Relaxed point defects in La2NiO4 (Cmce)

Each is one defect in a periodic cell, named by the atoms that it adds and removes. Nearby atoms may have rearranged, and its site needn't be the most stable one. Unless it was free, the lattice is the bulk crystal's, which may come from another functional.

One interstitial Mg atom (La20MgNi10O40, net moment 2 μB), relaxed in r2SCAN+U with the lattice free:
71
Lattice="2.8161 -6.2647 -5.6262 8.3054 6.2673 -0.0706 24.8693 6.2643 5.4006" pbc="T T T"
Ni 11.137 -0.039 -5.646
O 12.524 -0.086 -4.267
O 9.747 -0.206 -4.229
O 13.976 2.238 -3.168
O 19.62 2.175 -3.144
La 16.659 1.703 -2.962
Ni 13.906 0.067 -2.877
La 11.073 1.676 -2.924
La 11.201 -1.728 -2.85
La 16.593 -1.694 -2.811
Ni 8.356 -0.089 -2.814
O 13.925 -2.211 -2.657
La 5.51 -1.742 -2.701
O 8.444 -2.27 -2.498
O 2.911 -2.319 -2.395
O 20.884 -0.048 -1.634
O 23.563 0.049 -1.543
O 15.287 0.178 -1.462
O 12.514 0.253 -1.483
O 18.058 0.276 -1.454
O 6.948 0.103 -1.421
O 4.155 0.205 -1.437
O 9.726 0.195 -1.44
O 30.54 3.933 -0.55
O 19.73 4.081 -0.593
O 24.815 3.996 -0.5
La 19.828 1.749 -0.427
O 13.808 4.043 -0.322
La 33.223 4.503 -0.272
La 22.24 4.572 -0.269
O 8.456 4.007 -0.236
La 27.621 4.547 -0.242
La 16.542 4.554 -0.152
Ni 30.491 6.029 -0.231
Ni 19.424 6.205 -0.16
La 11.095 4.51 -0.108
Ni 24.958 6.304 -0.093
Ni 5.538 0.039 -0.02
La 13.868 1.708 0.016
La 24.828 1.677 -0.049
O 27.544 2.186 0.003
La 2.793 1.658 0.103
La 8.363 1.678 0.068
O 22.251 2.183 0.057
O 5.635 2.206 0.285
O 11.074 2.191 0.291
O 16.335 2.243 0.324
Ni 17.966 2.269 1.236
O 17.988 5.962 1.243
O 29.073 6.016 1.166
O 31.834 6.012 1.201
O 26.28 5.763 1.268
O 20.773 6.084 1.255
O 23.523 6.086 1.294
O 12.457 6.15 1.323
O 15.216 6.157 1.317
O 27.902 8.448 2.107
O 33.172 8.463 2.269
Mg 27.638 6.359 2.543
La 30.47 7.936 2.493
O 22.05 8.447 2.457
La 19.465 7.948 2.562
La 19.441 4.499 2.675
La 24.885 4.531 2.732
Ni 22.106 6.105 2.676
Ni 16.593 6.168 2.699
O 22.124 3.974 2.918
La 24.491 8.007 2.907
O 16.231 4.071 3.089
O 26.251 6.463 3.99
O 23.426 6.234 4.132
